Relaxed structures: P6/mmm ZrB2(10-11) on P-4m2 InGaP2(112) [zincblende (110)]

6 cells of ZrB2(10-11) on 2 of InGaP2(112), with [1-210] along [20-1]; the film is strained by +3.4% and +2.7% in the plane and −0.5% along its normal. The learned potential PET-MAD placed the film on the substrate, for up to three pairs of terminations. DFT then relaxed up to 6 Å on each side of the interface, with the rest of the substrate held and the rest of the film rigid, and the same atoms of each slab alone.

The interface (72 B, 22 Ga, 22 In, 44 P and 36 Zr atoms), relaxed in r2SCAN+rVV10:
196
Lattice="5.6352 8.0219 0 -5.6352 8.0219 0 0 0 48" pbc="T T F"
P -1.456 9.679 7.199
P 4.179 9.679 7.199
P -1.682 5.893 7.354
P 3.953 5.893 7.354
In -0.378 3.819 7.862
Ga -0.401 7.747 7.927
Ga 5.234 7.747 7.927
In -0.378 11.841 7.862
P -4.233 7.706 9.418
P 1.402 7.706 9.418
In -2.817 9.8 9.375
In 2.818 9.8 9.375
Ga -2.827 5.791 9.451
Ga 2.808 5.791 9.451
P 1.413 3.874 9.595
P 1.413 11.896 9.595
P -1.415 5.732 11.398
P -1.415 13.754 11.398
Ga -0.019 3.798 11.519
In -0.017 7.838 11.524
P -1.452 9.914 11.548
P 4.183 9.914 11.548
Ga -0.019 11.82 11.519
In -0.017 15.859 11.524
P 1.409 3.742 13.414
P 1.409 11.764 13.414
In -2.818 5.833 13.499
In 2.818 5.833 13.499
Ga -2.818 9.844 13.499
Ga 2.818 9.844 13.499
P -4.226 7.925 13.584
P 1.409 7.925 13.584
P -1.409 9.784 15.419
P 4.226 9.784 15.419
In 0 3.854 15.504
Ga 0 7.865 15.504
In 0 11.876 15.504
Ga 0 15.887 15.504
P -1.409 5.945 15.589
P -1.409 13.967 15.589
P -4.226 7.805 17.424
P 1.409 7.805 17.424
Ga -2.818 5.886 17.509
Ga 2.818 5.885 17.509
In -2.818 9.896 17.509
In 2.818 9.896 17.509
P 1.409 3.966 17.594
P 1.409 11.988 17.594
P -1.409 5.826 19.43
P -1.409 13.848 19.43
Ga 0 3.906 19.515
In 0 7.917 19.515
Ga 0 11.928 19.515
In 0 15.939 19.515
P -1.409 10.009 19.599
P 4.226 10.009 19.599
P 1.409 3.846 21.435
P 1.409 11.868 21.435
In -2.818 5.938 21.52
In 2.818 5.938 21.52
Ga -2.818 9.949 21.52
Ga 2.818 9.949 21.52
P -4.226 8.029 21.605
P 1.409 8.029 21.605
Ga -0.067 7.978 23.45
P -1.32 5.993 23.523
P -1.459 9.889 23.497
P 4.221 9.891 23.472
In 0.005 11.928 23.513
Ga 0.003 16.017 23.53
In 0.108 3.891 23.624
P -1.359 14.046 23.567
Ga -2.796 6.015 25.331
P 1.373 7.86 25.298
Ga 2.822 5.992 25.423
P -4.116 7.971 25.378
P 1.482 12.119 25.54
In 2.774 9.935 25.55
P 1.41 4.01 25.841
In -2.617 10.042 25.795
P -1.724 5.796 27.356
P 4.106 6.037 27.356
In 0.392 7.227 27.461
Ga 0.16 12.49 27.459
Ga -0.392 3.845 27.576
In -5.17 7.823 27.639
P 4.006 9.652 27.77
P -0.951 10.318 27.882
B -3.593 8.296 29.528
B 3.007 9.749 29.484
B -1.772 10.967 29.533
B 1.11 6.984 29.58
B 0.212 13.534 29.609
B -0.699 4.315 29.692
Zr 1.849 4.453 29.828
Zr -2.828 5.774 29.801
Zr 3.723 7.066 29.781
Zr -0.001 1.808 29.881
Zr -0.978 8.441 29.853
Zr 0.923 11.103 29.874
B -3.133 9.964 30.147
B -2.141 3.332 30.212
B -4.965 7.22 30.188
B 1.648 8.637 30.166
B -1.204 12.596 30.221
B -0.25 5.94 30.267
B 1.614 2.615 31.63
B 3.487 5.275 31.613
B -1.225 6.615 31.636
B 5.344 7.924 31.606
B 0.684 9.293 31.611
B 2.562 11.974 31.641
Zr -0.493 4.118 32.048
Zr 1.375 6.795 31.99
Zr -3.361 8.12 31.975
Zr 3.261 9.466 31.968
Zr -1.446 10.784 31.986
Zr 0.437 13.45 32.025
B 0.191 1.611 32.339
B 2.076 4.285 32.322
B -2.626 5.624 32.346
B 3.951 6.95 32.328
B -0.752 8.291 32.327
B 1.136 10.966 32.339
B -0.737 2.258 33.795
B 1.145 4.95 33.792
B -3.554 6.28 33.794
B 3.018 7.616 33.783
B -1.678 8.954 33.784
B 0.2 11.624 33.791
Zr 0.905 9.123 34.143
Zr -1.92 13.135 34.148
Zr -0.041 15.81 34.148
Zr -0.978 6.459 34.16
Zr -3.792 10.458 34.152
Zr 2.78 11.794 34.157
B -0.268 3.943 34.511
B 1.61 6.617 34.511
B -3.086 7.954 34.511
B 3.488 9.291 34.511
B -1.208 10.628 34.511
B 0.671 13.302 34.511
B -1.201 4.604 35.942
B 0.677 7.277 35.942
B -4.019 8.614 35.942
B 2.556 9.951 35.942
B -2.14 11.288 35.942
B -0.262 13.962 35.942
Zr -0.489 2.093 36.3
Zr 1.389 4.767 36.3
Zr -3.307 6.104 36.3
Zr 3.268 7.441 36.3
Zr -1.428 8.778 36.3
Zr 0.45 11.452 36.3
B -0.731 6.276 36.654
B 1.148 8.95 36.654
B -3.548 10.287 36.654
B 3.026 11.624 36.654
B -1.67 12.961 36.654
B 0.209 15.635 36.654
B 1.157 2.926 38.109
B 3.035 5.599 38.109
B -1.661 6.937 38.109
B 4.914 8.274 38.109
B 0.218 9.611 38.109
B 2.096 12.284 38.109
Zr -0.963 4.437 38.42
Zr 0.915 7.111 38.42
Zr -3.781 8.448 38.42
Zr 2.793 9.785 38.42
Zr -1.903 11.122 38.42
Zr -0.024 13.796 38.42
B -0.258 1.929 38.824
B 1.621 4.603 38.824
B -3.075 5.94 38.824
B 3.499 7.277 38.824
B -1.197 8.614 38.824
B 0.681 11.288 38.824
B -1.216 2.609 40.363
B 0.663 5.283 40.363
B -4.033 6.62 40.363
B 2.541 7.957 40.363
B -2.155 9.294 40.363
B -0.277 11.968 40.363
Zr 1.379 2.769 40.575
Zr 3.257 5.443 40.575
Zr -1.439 6.78 40.575
Zr 5.135 8.117 40.575
Zr 0.439 9.454 40.575
Zr 2.318 12.128 40.575
B -0.78 4.307 40.829
B 1.099 6.981 40.829
B -3.597 8.318 40.829
B 2.977 9.655 40.829
B -1.719 10.992 40.829
B 0.159 13.666 40.829

The strained slab of P6/mmm ZrB2(10-11) alone (72 B and 36 Zr atoms), relaxed in r2SCAN+rVV10:
108
Lattice="5.6352 8.0219 0 -5.6352 8.0219 0 0 0 25.6" pbc="T T F"
B -0.618 4.197 7.204
B 1.261 6.871 7.204
B -3.435 8.208 7.204
B 3.139 9.545 7.204
B -1.557 10.882 7.204
B 0.321 13.556 7.204
Zr -0.001 1.753 7.418
Zr 1.878 4.427 7.418
Zr -2.818 5.764 7.418
Zr 3.756 7.101 7.418
Zr -0.94 8.438 7.418
Zr 0.938 11.112 7.418
B -2.081 3.23 7.696
B -0.203 5.904 7.696
B -4.899 7.241 7.696
B 1.676 8.578 7.696
B -3.02 9.915 7.696
B -1.142 12.588 7.696
B 1.632 2.594 9.175
B 3.51 5.268 9.175
B -1.186 6.604 9.175
B 5.389 7.941 9.175
B 0.693 9.278 9.175
B 2.571 11.952 9.175
Zr -0.479 4.096 9.604
Zr 1.4 6.77 9.604
Zr -3.296 8.107 9.604
Zr 3.278 9.444 9.604
Zr -1.418 10.781 9.604
Zr 0.46 13.455 9.604
B 0.215 1.598 9.9
B 2.093 4.272 9.9
B -2.603 5.609 9.9
B 3.972 6.946 9.9
B -0.724 8.283 9.9
B 1.154 10.957 9.9
B -0.71 2.254 11.369
B 1.169 4.928 11.369
B -3.527 6.265 11.369
B 3.047 7.602 11.369
B -1.649 8.939 11.369
B 0.23 11.613 11.369
Zr -0.959 6.443 11.72
Zr 0.92 9.117 11.72
Zr -3.776 10.454 11.72
Zr 2.798 11.791 11.72
Zr -1.898 13.128 11.72
Zr -0.019 15.802 11.72
B -0.245 3.931 12.085
B 1.634 6.605 12.085
B -3.062 7.942 12.085
B 3.512 9.279 12.085
B -1.184 10.616 12.085
B 0.694 13.29 12.085
B -1.177 4.592 13.516
B 0.701 7.266 13.516
B -3.995 8.603 13.516
B 2.579 9.94 13.516
B -2.117 11.277 13.516
B -0.238 13.951 13.516
Zr -0.465 2.082 13.874
Zr 1.413 4.755 13.874
Zr -3.283 6.092 13.874
Zr 3.292 7.429 13.874
Zr -1.405 8.766 13.874
Zr 0.474 11.44 13.874
B -0.707 6.265 14.229
B 1.172 8.939 14.229
B -3.524 10.276 14.229
B 3.05 11.613 14.229
B -1.646 12.95 14.229
B 0.232 15.624 14.229
B 1.181 2.914 15.684
B 3.059 5.588 15.684
B -1.637 6.925 15.684
B 4.938 8.262 15.684
B 0.242 9.599 15.684
B 2.12 12.273 15.684
Zr -0.94 4.426 15.994
Zr 0.939 7.1 15.994
Zr -3.757 8.437 15.994
Zr 2.817 9.774 15.994
Zr -1.879 11.111 15.994
Zr 0 13.784 15.994
B -0.234 1.918 16.398
B 1.644 4.592 16.398
B -3.051 5.929 16.398
B 3.523 7.266 16.398
B -1.173 8.603 16.398
B 0.705 11.277 16.398
B -1.192 2.598 17.937
B 0.686 5.271 17.937
B -4.01 6.609 17.937
B 2.565 7.946 17.937
B -2.131 9.283 17.937
B -0.253 11.956 17.937
Zr 1.402 2.757 18.149
Zr 3.281 5.431 18.149
Zr -1.415 6.768 18.149
Zr 5.159 8.105 18.149
Zr 0.463 9.442 18.149
Zr 2.341 12.116 18.149
B -0.756 4.295 18.403
B 1.122 6.97 18.403
B -3.574 8.306 18.403
B 3.001 9.643 18.403
B -1.695 10.98 18.403
B 0.183 13.654 18.403
